Relaxed point defects in CuAlSi2TeS5 (P2)

Each is one defect in a periodic cell, named by the atoms that it adds and removes. Nearby atoms may have rearranged, and its site needn't be the most stable one. Unless it was free, the lattice is the bulk crystal's, which may come from another functional.

One S vacancy (Al5Cu5S24Si10Te5, charge +2), loosely relaxed in r2SCAN:
49
Lattice="2.8413 -5.3839 7.4398 7.9576 0 -7.2446 5.3995 10.7678 0.0976" pbc="T T T"
S 11.994 9.452 -5.982
S 9.331 1.345 -5.892
Si 10.2 5.923 -4.39
S 9.488 9.391 -3.668
Te 6.702 1.513 -3.558
Te 12.222 6.948 -3.649
S 9.421 -1.26 -3.502
S 9.366 4.226 -3.512
Si 8.302 10.584 -2.373
Si 8.158 -0.017 -2.256
Si 8.073 5.358 -2.155
Si 13.531 5.358 -2.148
S 4.053 1.183 -1.296
S 6.855 -1.371 -1.17
S 6.925 9.37 -1.211
S 9.409 1.332 -1.116
S 6.822 3.965 -1.106
S 12.205 4.055 -1.093
S 9.433 6.663 -1.102
S 14.808 6.714 -1.069
Al 2.063 1.982 -0.682
Cu 5.767 5.74 -0.186
Cu 5.448 -0.056 0.126
Al 8.099 -2.716 0.163
Cu 10.681 -0.024 0.223
Al 8.113 2.625 0.229
Al 13.5 2.722 0.224
Cu 10.805 5.366 0.23
Al 8.175 8.062 0.174
S 6.813 -4.091 1.426
S 3.999 -1.34 1.394
S 12.049 1.424 1.447
S 9.348 -1.37 1.506
S 6.781 1.288 1.47
S 9.367 4.05 1.518
S 6.85 6.757 1.488
Si 2.678 -0.013 2.462
Si 8.04 -0.041 2.603
Si 8.07 5.371 2.622
Si 13.543 5.372 2.608
Te 4.111 1.577 3.735
Te 4.26 -3.906 3.848
S 6.797 4.126 3.824
S 6.811 -1.284 3.87
Te 9.476 1.497 3.954
Si 5.555 -0.014 5.068
S 6.806 1.271 6.294
S 4.362 -1.254 6.384
Cu 2.944 -5.316 7.34

One S vacancy (Al5Cu5S24Si10Te5, charge -2), relaxed in r2SCAN:
49
Lattice="2.8413 -5.3839 7.4398 7.9576 0 -7.2446 5.3995 10.7678 0.0976" pbc="T T T"
S 9.337 1.373 -5.948
S 11.925 9.466 -5.909
Si 10.304 4.995 -4.827
Te 6.689 1.577 -3.572
Te 11.899 6.727 -3.596
S 9.399 9.52 -3.557
S 9.342 -1.197 -3.527
Si 2.742 -0.029 -2.382
Si 8.109 0.035 -2.247
Si 8.504 5.073 -2.232
Si 13.455 5.406 -2.245
S 6.811 -1.348 -1.197
S 4.021 1.264 -1.241
S 6.839 9.429 -1.163
S 9.373 1.332 -1.105
S 6.819 4.019 -1.063
S 12.236 4.076 -1.052
S 14.761 6.712 -1.088
S 9.451 6.826 -1.017
Al 2.769 2.682 0.022
Al 8.078 -2.721 0.11
Cu 5.42 -0.016 0.128
Cu 5.419 5.42 0.076
Cu 10.816 0.017 0.178
Al 8.047 2.676 0.2
Al 13.484 2.671 0.236
Cu 10.76 5.397 0.206
Al 8.103 8.067 0.19
S 4.061 3.997 1.228
S 6.795 -4.054 1.426
S 9.354 -1.358 1.401
S 3.915 -1.278 1.411
S 12.176 1.37 1.437
S 6.817 1.27 1.487
S 9.352 4.033 1.504
S 6.765 6.736 1.465
Si 2.625 0.07 2.48
Si 8.144 -0.007 2.618
Si 8.042 5.384 2.558
Si 13.482 5.408 2.65
Te 4.125 -3.864 3.767
S 6.804 -1.238 3.82
Te 4.103 1.582 3.786
S 6.836 4.141 3.834
Te 9.698 1.346 3.936
Si 5.593 0.033 5.077
S 4.31 -1.335 6.153
S 6.877 1.362 6.186
Cu 2.83 -5.347 7.401

One S vacancy (Al5Cu5S24Si10Te5, charge +1, atomic moments summing to 0.5 μB), loosely relaxed in r2SCAN:
49
Lattice="2.8413 -5.3839 7.4398 7.9576 0 -7.2446 5.3995 10.7678 0.0976" pbc="T T T"
S 12.006 9.463 -6.008
S 9.356 1.337 -5.912
Si 9.69 6.325 -4.073
Te 12.16 6.801 -3.813
S 9.524 9.392 -3.673
Te 6.713 1.523 -3.584
S 9.422 -1.264 -3.515
S 9.318 4.246 -3.49
Si 8.334 10.576 -2.374
Si 8.146 -0.024 -2.276
Si 13.463 5.393 -2.237
Si 8.056 5.249 -2.106
S 4.074 1.173 -1.289
S 6.845 -1.375 -1.199
S 6.962 9.365 -1.199
S 9.385 1.329 -1.142
S 12.223 4.052 -1.117
S 14.796 6.71 -1.115
S 6.756 3.943 -1.003
S 9.417 6.595 -1.041
Al 2.063 1.967 -0.717
Cu 5.731 5.736 -0.079
Al 8.102 -2.729 0.109
Cu 5.476 -0.065 0.122
Cu 10.696 -0.017 0.186
Al 8.124 2.611 0.246
Al 13.495 2.713 0.214
Cu 10.837 5.323 0.244
Al 8.208 8.052 0.191
S 12.003 1.48 1.323
S 6.824 -4.087 1.411
S 4.023 -1.334 1.403
S 9.361 -1.384 1.454
S 6.807 1.263 1.484
S 9.383 4.028 1.547
S 6.887 6.782 1.524
Si 2.688 -0.012 2.469
Si 8.079 -0.066 2.587
Si 8.081 5.359 2.638
Si 13.566 5.378 2.58
Te 4.127 1.566 3.752
Te 4.293 -3.903 3.856
S 6.861 -1.292 3.882
Te 9.552 1.473 3.929
S 6.848 4.124 3.854
Si 5.606 -0.008 5.077
S 6.869 1.305 6.263
S 4.442 -1.244 6.421
Cu 2.932 -5.291 7.314

One S vacancy (Al5Cu5S24Si10Te5, charge -1, atomic moments summing to 0.6 μB), loosely relaxed in r2SCAN:
49
Lattice="2.8413 -5.3839 7.4398 7.9576 0 -7.2446 5.3995 10.7678 0.0976" pbc="T T T"
S 9.339 1.338 -5.929
S 11.902 9.44 -5.9
Si 10.418 5.212 -4.686
Te 6.682 1.566 -3.563
S 9.364 -1.23 -3.528
Te 12.033 6.836 -3.535
S 9.392 9.524 -3.537
Si 2.743 -0.006 -2.374
Si 8.338 5.22 -2.36
Si 8.134 0.023 -2.262
Si 13.513 5.39 -2.202
S 6.847 -1.337 -1.174
S 4.013 1.299 -1.225
S 6.854 9.42 -1.169
S 9.404 1.335 -1.124
S 6.847 4.037 -1.125
S 12.241 4.048 -1.07
S 9.44 6.732 -1.123
S 14.801 6.694 -1.045
Al 8.102 -2.721 0.133
Cu 5.405 -0.019 0.106
Al 2.73 2.679 0.052
Cu 5.399 5.341 0.094
Al 8.116 8.022 0.134
Cu 10.816 0.014 0.194
Al 8.074 2.676 0.162
Cu 10.781 5.387 0.179
Al 13.467 2.645 0.26
S 3.961 4.041 1.327
S 6.791 -4.061 1.416
S 3.93 -1.325 1.365
S 9.357 -1.337 1.438
S 6.79 1.301 1.437
S 6.786 6.699 1.42
S 12.16 1.338 1.521
S 9.362 4.041 1.467
Si 2.649 0.022 2.465
Si 8.083 0.007 2.581
Si 8.061 5.377 2.553
Si 13.47 5.401 2.658
Te 4.123 -3.856 3.764
S 6.803 -1.246 3.81
Te 4.116 1.557 3.763
S 6.844 4.131 3.828
Te 9.568 1.446 3.908
Si 5.578 0.01 5.075
S 4.293 -1.341 6.172
S 6.849 1.318 6.227
Cu 8.244 5.378 7.525

One Te vacancy (Al5Cu5S25Si10Te4, charge +2), loosely relaxed in r2SCAN:
49
Lattice="2.8413 -5.3839 7.4398 7.9576 0 -7.2446 5.3995 10.7678 0.0976" pbc="T T T"
S 9.304 1.322 -5.888
S 11.698 9.492 -5.948
Si 10.583 5.363 -4.803
S 9.327 -1.161 -3.57
S 9.38 4.094 -3.543
Te 12.012 6.96 -3.508
S 9.409 9.587 -3.497
Si 2.67 0.033 -2.342
Si 8.169 5.327 -2.249
Si 13.46 5.411 -2.203
Si 8.842 -0.277 -1.726
S 4.042 1.322 -1.273
S 7.02 -1.186 -1.16
S 9.566 1.593 -1.166
S 6.845 3.952 -1.213
S 12.172 4.032 -1.082
S 6.837 9.399 -1.141
S 9.452 6.604 -1.034
S 14.741 6.675 -0.999
Cu 10.665 -0.094 0.019
Cu 5.411 0.041 0.117
Al 2.706 2.638 0.053
Al 13.464 2.569 0.148
Cu 5.432 5.315 0.072
Al 8.104 -2.707 0.164
Al 8.082 2.709 0.209
Al 8.113 8.021 0.165
Cu 10.91 5.32 0.393
S 3.98 -1.333 1.343
S 3.945 4.043 1.346
S 12.122 1.236 1.419
S 6.868 1.274 1.44
S 6.737 6.71 1.411
S 6.649 -3.792 1.537
S 9.424 -1.426 1.505
S 9.314 4.067 1.552
Si 12.726 5.04 2.071
Si 2.718 0.048 2.436
Si 8.145 -0.023 2.608
Si 7.981 5.422 2.603
Te 4.212 1.541 3.725
Te 4.035 -3.827 3.824
S 6.889 -1.297 3.81
S 6.763 4.142 3.84
Te 9.593 1.527 3.899
Si 5.64 -0.029 5.029
S 4.322 -1.365 6.127
S 6.898 1.286 6.18
Cu 8.23 5.378 7.525

One Te vacancy (Al5Cu5S25Si10Te4, charge -2), relaxed in r2SCAN:
49
Lattice="2.8413 -5.3839 7.4398 7.9576 0 -7.2446 5.3995 10.7678 0.0976" pbc="T T T"
Cu 13.331 10.716 -7.132
S 9.303 1.318 -5.905
S 11.914 9.417 -5.869
Si 10.642 5.363 -4.765
Si 5.419 0.313 -4.743
S 9.398 9.595 -3.571
S 9.368 -1.185 -3.487
S 9.393 4.091 -3.538
Te 12.085 6.908 -3.453
Si 2.782 -0.025 -2.409
Si 7.968 0.326 -2.437
Si 8.12 5.317 -2.289
Si 13.538 5.383 -2.128
S 4.05 1.329 -1.253
S 6.878 -1.293 -1.21
S 6.85 3.922 -1.228
S 9.372 6.643 -1.152
S 6.861 9.436 -1.175
S 12.261 4.001 -1.061
S 9.521 1.307 -1.008
S 14.787 6.699 -0.994
Cu 5.432 5.299 0.048
Al 7.984 -2.703 0.129
Cu 5.425 -0.041 0.052
Al 2.701 2.621 0.054
Al 8.162 2.608 0.14
Al 8.092 8.033 0.122
Cu 10.79 5.356 0.18
Cu 10.775 -0.08 0.288
Al 13.543 2.675 0.297
S 3.931 -1.334 1.321
S 6.795 1.292 1.42
S 3.965 4.014 1.352
S 6.769 6.674 1.385
S 12.094 6.721 1.444
S 9.323 -1.452 1.532
S 12.218 1.276 1.536
S 9.326 4.055 1.466
Si 2.614 -0.045 2.474
Si 8.04 -0.056 2.552
Si 8.049 5.393 2.569
Te 4.128 1.505 3.744
Te 4.089 -3.853 3.801
S 6.787 -1.284 3.817
S 6.806 4.141 3.82
Te 9.512 1.473 3.851
Si 5.557 -0.028 5.076
S 4.283 -1.366 6.214
S 6.838 1.269 6.222

One Cu vacancy (Al5Cu4S25Si10Te5, charge -1), loosely relaxed in r2SCAN:
49
Lattice="2.8413 -5.3839 7.4398 7.9576 0 -7.2446 5.3995 10.7678 0.0976" pbc="T T T"
S 9.384 1.301 -5.924
S 11.857 9.438 -5.922
Si 10.598 5.393 -4.803
Te 6.688 1.514 -3.624
S 9.406 -1.249 -3.527
S 9.363 4.136 -3.544
Te 12.071 6.916 -3.52
S 9.377 9.531 -3.532
Si 2.747 -0.037 -2.328
Si 8.133 -0.006 -2.304
Si 8.148 5.384 -2.264
Si 13.519 5.413 -2.156
S 6.833 -1.329 -1.184
S 4.043 1.319 -1.233
S 6.852 4.038 -1.162
S 9.399 1.307 -1.137
S 12.208 4.03 -1.1
S 9.437 6.669 -1.114
S 6.899 9.411 -1.142
S 14.765 6.689 -1.025
Al 8.062 -2.755 0.107
Cu 5.402 -0.013 0.094
Al 2.728 2.625 0.084
Al 8.1 2.654 0.149
Cu 5.421 5.385 0.111
Al 8.144 8.065 0.138
Cu 10.775 -0.053 0.167
Cu 10.809 5.345 0.205
Al 13.458 2.686 0.258
S 6.744 -4.057 1.43
S 9.315 -1.356 1.428
S 3.997 -1.347 1.383
S 6.784 1.316 1.426
S 3.963 4.06 1.361
S 6.821 6.714 1.418
S 12.14 1.289 1.485
S 9.342 4.034 1.468
Si 2.672 0.016 2.442
Si 8.062 -0.007 2.561
Si 8.057 5.385 2.585
Si 13.446 5.358 2.615
Te 4.116 -3.876 3.815
S 6.835 -1.25 3.832
Te 4.146 1.51 3.785
S 6.791 4.147 3.814
Te 9.51 1.529 3.885
Si 5.598 -0.006 5.103
S 4.32 -1.37 6.195
S 6.847 1.324 6.253

One Al vacancy (Al4Cu5S25Si10Te5, charge -3), loosely relaxed in r2SCAN:
49
Lattice="2.8413 -5.3839 7.4398 7.9576 0 -7.2446 5.3995 10.7678 0.0976" pbc="T T T"
S 9.373 1.247 -5.934
S 11.897 9.4 -5.901
Si 10.691 5.393 -4.817
Te 6.676 1.474 -3.559
S 9.311 9.46 -3.635
S 9.382 4.19 -3.509
S 9.449 -1.284 -3.413
Te 12.066 6.959 -3.391
Si 2.822 -0.036 -2.304
Si 8.18 -0.024 -2.259
Si 8.133 5.399 -2.267
Si 13.537 5.406 -2.157
S 3.957 1.227 -1.202
S 6.816 4.09 -1.151
S 6.85 9.337 -1.193
S 6.899 -1.34 -1.107
S 9.421 1.354 -1.14
S 12.245 4.044 -1.064
S 9.391 6.703 -1.086
S 14.847 6.635 -0.968
Cu 5.317 -0.06 0.064
Cu 10.908 -0.004 0.09
Al 8.071 2.673 0.112
Al 8.162 -2.732 0.169
Al 13.489 2.628 0.231
Cu 5.287 5.416 0.155
Cu 10.81 5.371 0.205
Al 8.088 8.062 0.192
Cu 5.49 10.684 0.163
S 6.809 -4.063 1.432
S 3.945 -1.393 1.414
S 9.403 -1.309 1.432
S 6.786 1.3 1.366
S 3.888 4.104 1.364
S 9.314 4.054 1.438
S 6.764 6.71 1.441
S 12.175 1.357 1.537
Si 2.582 0.024 2.436
Si 8.055 -0.007 2.527
Si 8.057 5.418 2.583
Si 13.454 5.334 2.667
Te 4.144 1.555 3.641
Te 4.143 -3.898 3.83
S 6.827 -1.208 3.788
Te 9.507 1.533 3.845
S 6.803 4.154 3.812
Si 5.474 0.007 5.072
S 4.374 -1.326 6.157
S 6.839 1.367 6.163

One Al vacancy (Al4Cu5S25Si10Te5, charge -2, atomic moments summing to 0.7 μB), loosely relaxed in r2SCAN:
49
Lattice="2.8413 -5.3839 7.4398 7.9576 0 -7.2446 5.3995 10.7678 0.0976" pbc="T T T"
S 9.345 1.246 -5.912
S 11.907 9.395 -5.906
Si 10.675 5.384 -4.807
Te 6.677 1.481 -3.552
S 9.336 9.45 -3.626
S 9.374 4.176 -3.506
S 9.436 -1.294 -3.408
Te 12.064 6.946 -3.398
Si 2.823 -0.037 -2.334
Si 8.129 5.397 -2.268
Si 8.18 -0.036 -2.236
Si 13.535 5.397 -2.159
S 3.993 1.24 -1.23
S 6.864 9.36 -1.193
S 6.885 -1.35 -1.106
S 9.417 1.345 -1.129
S 12.246 4.038 -1.061
S 6.816 4.085 -1.147
S 9.39 6.699 -1.087
S 14.844 6.638 -0.98
Cu 0.092 -0.079 0.062
Cu 5.321 -0.048 0.059
Cu 10.915 0.007 0.102
Al 8.068 2.683 0.127
Al 8.162 -2.738 0.168
Al 13.489 2.625 0.231
Cu 5.275 5.408 0.166
Cu 10.809 5.368 0.203
Al 8.086 8.053 0.188
S 3.842 4.089 1.322
S 6.813 -4.073 1.433
S 3.936 -1.377 1.41
S 9.401 -1.313 1.432
S 6.784 1.301 1.385
S 9.316 4.062 1.445
S 6.759 6.711 1.446
S 12.176 1.355 1.546
Si 2.581 0.003 2.455
Si 8.068 -0.002 2.533
Si 8.054 5.418 2.587
Si 13.455 5.323 2.651
Te 4.118 1.569 3.643
Te 4.158 -3.885 3.817
S 6.824 -1.207 3.78
Te 9.515 1.545 3.846
S 6.809 4.148 3.816
Si 5.514 0.026 5.056
S 4.376 -1.285 6.145
S 6.854 1.373 6.162

One Si vacancy (Al5Cu5S25Si9Te5, charge -4), loosely relaxed in r2SCAN:
49
Lattice="2.8413 -5.3839 7.4398 7.9576 0 -7.2446 5.3995 10.7678 0.0976" pbc="T T T"
Cu 7.959 0.002 -7.239
S 9.417 1.298 -5.967
S 11.874 9.443 -5.933
S 9.371 -1.236 -3.553
Te 6.699 1.54 -3.641
Te 12.002 6.772 -3.621
S 9.356 9.495 -3.593
S 9.303 3.99 -3.411
Si 2.751 -0.038 -2.406
Si 8.109 0.004 -2.287
Si 8.173 5.171 -2.284
Si 13.488 5.569 -2.301
S 4.026 1.248 -1.291
S 6.813 -1.347 -1.2
S 12.324 4.139 -1.15
S 9.385 6.68 -1.152
S 6.86 9.414 -1.164
S 9.468 -4.019 -1.105
S 9.355 1.23 -1.086
S 6.788 4.07 -1.027
Al 8.104 -2.716 0.099
Cu 5.424 -0.011 0.094
Al 2.892 2.689 0.108
Cu 10.811 5.363 0.113
Al 8.124 8.008 0.125
Al 8.074 2.661 0.158
Cu 5.287 5.372 0.209
Cu 10.89 0.017 0.262
Al 13.316 2.671 0.257
S 4.29 3.698 1.324
S 3.961 -1.339 1.356
S 9.318 -1.34 1.442
S 11.859 1.658 1.418
S 9.36 4.055 1.448
S 6.783 6.751 1.428
S 6.783 1.3 1.47
S 12.175 6.713 1.474
Si 2.686 0.028 2.479
Si 8.048 5.395 2.527
Si 8.064 -0.01 2.604
Si 13.454 5.379 2.616
Te 4.146 -3.866 3.751
Te 4.129 1.543 3.841
S 6.784 -1.242 3.856
S 6.909 4.206 3.868
Te 9.496 1.438 3.963
Si 5.562 0 5.173
S 4.332 -1.389 6.272
S 6.804 1.318 6.317

One Si vacancy (Al5Cu5S25Si9Te5, charge -3, atomic moments summing to 0.6 μB), loosely relaxed in r2SCAN:
49
Lattice="2.8413 -5.3839 7.4398 7.9576 0 -7.2446 5.3995 10.7678 0.0976" pbc="T T T"
S 9.378 1.337 -5.958
S 11.896 9.418 -5.892
Te 11.773 6.513 -3.703
Te 6.687 1.526 -3.596
S 9.352 9.473 -3.589
S 9.374 -1.227 -3.535
S 9.614 4.322 -3.388
Si 8.109 -0.005 -2.27
Si 8.262 5.324 -2.259
Si 13.452 5.474 -2.276
Si 8.122 10.704 -2.314
S 3.996 1.207 -1.294
S 6.816 -1.395 -1.217
S 6.811 9.413 -1.155
S 9.362 1.26 -1.115
S 6.888 4.085 -1.138
S 12.288 4.125 -1.08
S 14.8 6.735 -1.064
S 9.395 6.78 -1.042
Al 8.106 -2.719 0.123
Cu 5.419 -0.041 0.08
Al 2.88 2.674 0.073
Cu 5.331 5.341 0.118
Cu 10.904 0.025 0.237
Al 8.075 2.657 0.152
Cu 10.791 5.383 0.182
Al 8.048 8.057 0.199
Al 13.348 2.645 0.278
Cu 16.159 5.401 0.293
S 4.385 3.631 1.212
S 6.798 -4.062 1.417
S 3.922 -1.312 1.383
S 9.358 -1.347 1.432
S 6.798 1.271 1.449
S 11.884 1.633 1.431
S 9.328 4.06 1.461
S 6.708 6.725 1.46
Si 2.655 0.062 2.483
Si 8.018 5.391 2.547
Si 8.095 -0.018 2.596
Si 13.459 5.36 2.644
Te 4.128 -3.869 3.747
S 6.803 -1.245 3.844
Te 4.137 1.553 3.821
Te 9.512 1.482 3.943
S 6.874 4.17 3.872
Si 5.572 0.001 5.148
S 4.337 -1.379 6.248
S 6.815 1.323 6.29

One interstitial S atom (Al5Cu5S26Si10Te5, charge -2), loosely relaxed in r2SCAN:
51
Lattice="2.8413 -5.3839 7.4398 7.9576 0 -7.2446 5.3995 10.7678 0.0976" pbc="T T T"
S 11.95 9.519 -5.888
Si 10.712 5.384 -5.206
S 9.275 3.911 -5.122
S 9.363 -1.363 -3.572
Te 6.782 1.553 -3.544
Te 11.814 6.843 -3.506
S 9.38 9.592 -3.515
Si 8.147 -0.128 -2.265
Si 2.764 0.082 -2.321
Si 13.502 5.476 -2.284
S 9.311 3.616 -2.145
Si 8 5.206 -1.998
S 6.694 -1.422 -1.27
S 6.84 9.401 -1.271
S 3.947 1.407 -1.143
S 12.301 4.176 -1.1
S 14.748 6.769 -1.095
S 6.486 4.128 -1.001
S 9.287 6.711 -1.025
S 9.415 0.871 -0.937
Al 8.218 2.783 -0.23
Cu 5.394 5.799 0.047
Al 7.922 -2.76 0.073
Cu 5.417 0.067 0.059
Al 13.632 2.847 0.097
Cu 10.75 5.395 0.243
Al 8.066 8.131 0.164
Al 2.598 2.875 0.349
Cu 10.989 -0.298 0.372
S 1.412 1.039 1.169
S 4.277 4.189 1.199
S 4.022 -1.343 1.342
S 6.861 1.422 1.296
S 12.328 1.514 1.258
S 9.13 -1.473 1.411
S 9.3 4.042 1.444
S 12.134 6.682 1.547
S 6.766 6.856 1.515
Si 2.649 -0.088 2.447
Si 8.031 0.043 2.44
Si 8.063 5.421 2.52
Si 8.087 -5.321 2.593
S 6.808 -1.146 3.75
Te 9.786 1.324 3.714
Te 4.023 1.563 3.733
S 6.777 4.204 3.746
Te 4.105 -3.832 3.787
Si 5.612 0.105 5.004
S 6.938 1.522 5.997
S 4.42 -1.313 6.081
Cu 8.164 5.312 7.357

One interstitial S atom (Al5Cu5S26Si10Te5, charge -1, atomic moments summing to 0.8 μB), loosely relaxed in r2SCAN:
51
Lattice="2.8413 -5.3839 7.4398 7.9576 0 -7.2446 5.3995 10.7678 0.0976" pbc="T T T"
S 9.387 1.077 -6.017
S 11.965 9.527 -5.89
S 9.154 4.028 -5.211
Si 10.715 5.423 -5.222
S 9.391 -1.374 -3.565
Te 6.786 1.552 -3.524
Te 11.818 6.856 -3.516
S 9.391 9.579 -3.508
Si 8.167 -0.142 -2.276
Si 2.758 0.065 -2.329
Si 13.515 5.465 -2.309
S 9.294 3.617 -2.212
Si 7.985 5.213 -2.007
S 6.71 -1.411 -1.278
S 6.837 9.408 -1.25
S 3.951 1.401 -1.162
S 12.299 4.177 -1.122
S 14.759 6.759 -1.112
S 6.497 4.121 -0.976
S 9.285 6.699 -1.038
S 9.466 0.898 -0.945
Al 8.229 2.79 -0.212
Al 7.913 -2.796 0.037
Cu 5.414 0.068 0.055
Al 13.652 2.874 0.075
Cu 5.372 5.742 0.097
Cu 10.767 5.397 0.229
Al 8.067 8.119 0.164
Al 2.62 2.826 0.287
Cu 10.858 -0.285 0.483
S 12.327 1.547 1.245
S 4.033 -1.353 1.331
S 6.861 1.418 1.282
S 4.24 4.129 1.25
S 9.081 -1.487 1.423
S 9.325 4.038 1.428
S 6.768 6.839 1.52
S 12.143 6.682 1.553
Si 2.685 -0.098 2.457
Si 7.999 0.065 2.475
Si 8.074 5.413 2.515
Si 8.095 -5.331 2.601
Te 9.784 1.357 3.7
Te 4.053 1.568 3.73
S 6.792 4.186 3.735
Te 4.117 -3.841 3.777
S 6.797 -1.165 3.764
Si 5.612 0.105 5.018
S 6.951 1.491 6.028
S 4.398 -1.292 6.109
Cu 8.196 5.347 7.385

One interstitial Te atom (Al5Cu5S25Si10Te6, charge -2), relaxed in r2SCAN:
51
Lattice="2.8413 -5.3839 7.4398 7.9576 0 -7.2446 5.3995 10.7678 0.0976" pbc="T T T"
S 11.937 9.375 -5.842
Si 10.802 5.317 -5.109
Te 9.299 3.452 -4.766
Te 6.658 1.444 -3.586
S 9.33 9.512 -3.552
S 9.361 -1.387 -3.517
Te 11.872 6.837 -3.43
Si 2.717 0.019 -2.37
Si 8.066 -0.17 -2.3
Si 13.554 5.429 -2.236
Si 8.035 5.336 -1.929
S 9.57 3.957 -1.842
S 6.776 9.357 -1.33
S 6.673 -1.45 -1.232
S 3.94 1.325 -1.179
S 9.323 1.006 -1.111
S 6.53 4.074 -1.126
S 14.801 6.75 -1.078
S 12.436 4.129 -1.017
S 9.267 6.906 -0.994
Al 8.228 2.848 -0.2
Cu 5.455 5.762 -0.023
Al 7.976 -2.769 0.075
Cu 10.925 -0.091 0.092
Cu 5.431 0.063 0.098
Al 13.678 2.684 0.108
Al 2.64 2.772 0.245
Cu 10.638 5.413 0.165
Al 8.012 8.236 0.213
S 1.377 0.837 1.053
S 4.297 4.192 1.082
S 9.223 -1.384 1.299
S 12.346 1.345 1.266
S 6.887 1.421 1.31
S 4.018 -1.331 1.4
S 9.281 4.072 1.487
S 12.146 6.629 1.474
S 6.739 6.856 1.487
Si 8.065 0.026 2.421
Si 2.609 -0.09 2.471
Si 8.038 5.451 2.528
Si 13.422 5.341 2.624
S 6.869 -1.221 3.705
Te 9.819 1.327 3.684
Te 4 1.594 3.729
S 6.799 4.197 3.743
Te 4.116 -3.811 3.765
Si 5.614 0.042 4.913
S 6.953 1.444 5.93
S 4.417 -1.329 6.057
Cu 8.046 5.163 7.332

One interstitial Te atom (Al5Cu5S25Si10Te6, charge -1, atomic moments summing to 0.6 μB), loosely relaxed in r2SCAN:
51
Lattice="2.8413 -5.3839 7.4398 7.9576 0 -7.2446 5.3995 10.7678 0.0976" pbc="T T T"
S 11.984 9.384 -5.854
Si 10.756 5.259 -5.071
Te 9.224 3.515 -4.399
S 9.337 -1.296 -3.601
Te 6.611 1.457 -3.605
S 9.318 9.469 -3.608
Te 11.901 6.786 -3.452
Si 8.049 -0.13 -2.32
Si 8.102 10.744 -2.337
Si 13.577 5.405 -2.232
Si 8.019 5.42 -1.913
S 9.664 4.131 -1.843
S 3.992 1.263 -1.286
S 6.751 9.392 -1.305
S 6.709 -1.449 -1.238
S 9.326 1.066 -1.147
S 6.58 4.044 -1.138
S 14.827 6.765 -1.122
S 12.485 4.095 -0.984
S 9.257 6.958 -0.944
Al 8.196 2.795 -0.127
Al 2.719 2.683 0.02
Cu 5.42 5.624 0.016
Al 8.016 -2.775 0.06
Cu 10.866 -0.128 0.118
Cu 5.438 0.034 0.082
Cu 10.671 5.398 0.132
Al 13.698 2.632 0.16
Al 7.957 8.254 0.249
S 1.385 1.078 1.038
S 4.192 4.05 1.097
S 9.264 -1.388 1.309
S 12.329 1.28 1.296
S 6.866 1.396 1.322
S 3.96 -1.261 1.395
S 9.295 4.071 1.452
S 12.164 6.629 1.451
S 6.687 6.818 1.485
Si 8.082 0.022 2.435
Si 2.611 0.029 2.457
Si 8.019 5.438 2.504
Si 13.426 5.315 2.595
Te 4.13 -3.842 3.699
S 6.858 -1.23 3.692
Te 9.778 1.385 3.711
S 6.806 4.168 3.73
Te 4.051 1.608 3.769
Si 5.624 0.027 4.934
S 6.966 1.387 5.983
S 4.371 -1.35 6.056
Cu 8.094 5.254 7.363

One interstitial Cu atom (Al5Cu6S25Si10Te5, charge +1), loosely relaxed in r2SCAN:
51
Lattice="2.8413 -5.3839 7.4398 7.9576 0 -7.2446 5.3995 10.7678 0.0976" pbc="T T T"
S 9.301 1.327 -5.987
S 11.922 9.425 -5.881
Cu 8.099 2.864 -4.801
Si 10.65 5.414 -4.816
S 9.332 -1.227 -3.549
S 9.437 4.141 -3.494
Te 12.076 6.918 -3.468
S 9.369 9.492 -3.52
Te 6.539 1.484 -3.407
Si 2.707 -0.025 -2.373
Si 8.16 -0.012 -2.217
Si 8.129 5.388 -2.226
Si 13.539 5.361 -2.199
S 3.969 1.265 -1.185
S 6.823 9.388 -1.178
S 6.865 -1.357 -1.13
S 9.438 1.333 -1.134
S 6.858 4.02 -1.144
S 12.255 4.036 -1.068
S 9.42 6.688 -1.099
S 14.825 6.68 -1.07
Al 2.685 2.697 -0.002
Al 8.118 -2.781 0.122
Cu 5.394 -0.04 0.124
Cu 10.859 0.015 0.146
Cu 5.402 5.371 0.083
Al 8.125 2.653 0.175
Al 13.516 2.66 0.228
Cu 10.816 5.356 0.203
Al 8.075 8.032 0.158
S 3.941 4.044 1.328
S 6.794 -4.069 1.429
S 3.908 -1.327 1.368
S 9.403 -1.341 1.382
S 6.816 1.275 1.419
S 6.765 6.687 1.428
S 12.189 1.324 1.506
S 9.365 4.041 1.47
Si 2.647 0.017 2.486
Si 8.087 -0.011 2.579
Si 13.431 5.34 2.644
Si 8.055 5.378 2.56
Te 4.136 1.561 3.732
Te 4.126 -3.855 3.754
S 6.835 -1.269 3.797
S 6.815 4.111 3.793
Te 9.561 1.52 3.851
Si 5.599 0.016 5.036
S 4.29 -1.328 6.113
S 6.871 1.315 6.193
Cu 8.212 5.336 7.492

One interstitial Al atom (Al6Cu5S25Si10Te5, charge +3), relaxed in r2SCAN:
51
Lattice="2.8413 -5.3839 7.4398 7.9576 0 -7.2446 5.3995 10.7678 0.0976" pbc="T T T"
S 9.279 1.311 -5.925
S 11.896 9.407 -5.878
Si 10.584 5.406 -4.702
Te 6.633 1.509 -3.605
S 9.335 9.45 -3.576
S 9.353 -1.292 -3.507
S 9.359 4.102 -3.547
Te 12.097 6.94 -3.501
Si 8.04 -0.049 -2.291
Si 8.128 5.411 -2.317
Si 8.1 10.697 -2.338
Si 13.419 5.403 -2.081
S 3.99 1.272 -1.325
S 6.8 4.05 -1.287
S 6.76 -1.386 -1.17
S 9.408 6.699 -1.173
S 6.797 9.404 -1.199
S 9.32 1.216 -1.079
S 12.192 3.982 -1.058
S 14.763 6.664 -1.013
Cu 5.288 -0.055 0.032
Al 2.659 2.513 -0.035
Al 8.093 2.742 0.007
Cu 5.456 5.379 0.025
Al 8.078 8.042 0.084
Al 8.005 -2.759 0.156
Cu 10.746 -0.075 0.237
Cu 10.771 5.375 0.157
Al 13.503 2.65 0.274
S 3.918 -1.354 1.349
S 6.708 1.355 1.315
S 3.986 4 1.257
S 9.337 4.02 1.394
S 6.754 6.706 1.381
S 9.252 -1.343 1.459
S 12.2 1.233 1.491
S 12.109 6.67 1.528
Si 2.534 -0.094 2.381
Si 8.099 5.425 2.432
Si 8.049 -0.035 2.636
Al 5.458 2.81 2.563
Si 13.406 5.351 2.644
Te 4.04 -3.876 3.782
S 6.715 -1.267 3.77
Te 9.507 1.575 3.802
S 6.825 4.14 3.819
Te 3.855 1.404 4.026
Si 5.619 -0.066 5.162
S 4.279 -1.368 6.224
S 6.867 1.315 6.205
Cu 8.211 5.33 7.522
